Relaxed structures: P6222 NbGe2(0001) on P6322 BaAl2O4(0001)

1 cell of NbGe2(0001) on 1 of BaAl2O4(0001), with [2-1-10] along [11-20]; the film is strained by +4.6% and +4.6% in the plane and −2.0% along its normal. The learned potential PET-MAD placed the film on the substrate, for up to three pairs of terminations. DFT then relaxed up to 6 Å on each side of the interface, with the rest of the substrate held and the rest of the film rigid, and the same atoms of each slab alone.

The interface (10 Al, 5 Ba, 12 Ge, 6 Nb and 20 O atoms), relaxed in r2SCAN+rVV10:
53
Lattice="5.1834 0 0 -2.5917 4.489 0 0 0 48" pbc="T T F"
O 2.599 1.495 7.101
Ba 2.587 4.488 7.36
Al 2.592 1.497 8.83
O 3.359 0.008 9.415
O 0.914 1.577 9.406
O 3.496 2.91 9.412
Al -0.001 2.993 9.89
Ba -0.001 0.001 11.63
O 0 2.989 11.631
Al 0 2.993 13.371
O 1.823 0 13.849
O -0.911 1.579 13.849
O 1.68 2.91 13.849
Al 2.592 1.496 14.326
Ba 0 0 16.065
O 2.592 1.496 16.065
Al 2.592 1.496 17.805
O 3.361 0 18.282
O 0.911 1.579 18.282
O -1.68 2.91 18.282
Al 0 2.993 18.759
Ba 0 0 20.499
O 0 2.993 20.499
Al 0 2.993 22.238
O 1.823 0 22.715
O -0.911 1.579 22.715
O 1.68 2.91 22.715
Al 2.597 1.488 23.22
Ba -0.019 0.154 24.832
O 2.698 1.271 24.969
O 0.746 2.326 26.48
Al 2.401 1.831 26.602
O -1.836 3.248 26.895
Al -0.235 3.29 27.508
O 2.782 0.522 27.758
Ge 0.119 2.185 29.815
Nb 2.856 0.621 29.877
Ge 2.814 3.525 29.873
Ge 1.535 1.368 32.03
Ge 1.585 4.368 32.067
Nb -1.035 2.869 32.162
Ge 4.167 1.331 34.326
Nb 1.542 2.855 34.307
Ge -1.074 4.41 34.322
Nb 2.843 0.62 36.542
Ge 0.259 2.106 36.541
Ge 2.842 3.622 36.541
Ge 1.561 1.336 38.727
Ge 1.543 4.398 38.73
Nb -1.041 2.865 38.756
Nb 1.55 2.861 40.768
Ge 4.107 1.281 40.974
Ge -0.991 4.465 40.979

The strained slab of P6222 NbGe2(0001) alone (12 Ge and 6 Nb atoms), relaxed in r2SCAN+rVV10:
18
Lattice="5.1834 0 0 -2.5917 4.489 0 0 0 25.6" pbc="T T F"
Ge 0.427 2.051 7.159
Ge 2.684 3.597 7.16
Nb 2.852 0.579 7.454
Nb -1.038 2.82 9.402
Ge 1.489 1.343 9.47
Ge 1.619 4.3 9.471
Ge 4.144 1.332 11.673
Nb 1.554 2.821 11.702
Ge -1.036 4.309 11.672
Nb 2.848 0.575 13.907
Ge 0.264 2.061 13.906
Ge 2.847 3.578 13.906
Ge 1.566 1.291 16.092
Nb -1.035 2.821 16.121
Ge 1.549 4.354 16.095
Nb 1.555 2.816 18.133
Ge 4.112 1.236 18.34
Ge -0.985 4.42 18.344

The interface (10 Al, 5 Ba, 12 Ge, 6 Nb and 20 O atoms), relaxed in r2SCAN+rVV10:
53
Lattice="5.1834 0 0 -2.5917 4.489 0 0 0 48" pbc="T T F"
Al 2.585 1.495 7.229
O 3.333 0.004 7.447
O 0.919 1.592 7.439
O 3.5 2.888 7.459
Al -0.005 2.991 7.879
O 0.004 2.99 9.629
Ba 2.587 4.488 9.613
Al 0 2.993 11.368
O 1.823 0 11.845
O -0.911 1.579 11.845
O 1.68 2.91 11.845
Al 2.592 1.496 12.322
Ba 0 0 14.062
O 2.592 1.496 14.062
Al 2.592 1.496 15.801
O 3.361 0 16.278
O 0.911 1.579 16.278
O -1.68 2.91 16.278
Al 0 2.993 16.756
Ba 0 0 18.495
O 0 2.993 18.495
Al 0 2.993 20.234
O 1.823 0 20.712
O -0.911 1.579 20.712
O 1.68 2.91 20.712
Al 2.592 1.496 21.189
O 2.6 1.484 22.927
Ba -2.583 4.485 22.924
Al 2.609 1.484 24.669
O 0.934 1.61 25.139
O -1.623 2.87 25.133
O 0.745 4.461 25.15
Al 0.019 2.978 25.74
Ba -2.557 4.473 27.08
O 0.012 2.963 27.511
Ge 2.692 1.383 29.552
Nb -0.078 3.029 29.629
Ge 5.109 0.024 30.026
Ge 1.287 2.248 31.819
Ge -1.256 3.713 31.997
Nb 3.757 0.843 32.078
Nb 1.234 0.816 34.182
Ge 3.786 2.332 34.243
Ge 1.279 3.728 34.193
Ge 5.119 0.049 36.427
Ge 2.519 1.566 36.428
Nb -0.072 3.052 36.429
Nb 3.819 0.809 38.642
Ge 1.22 2.342 38.617
Ge -1.355 3.768 38.613
Nb 1.227 0.805 40.654
Ge -1.314 2.409 40.865
Ge 1.191 3.713 40.861
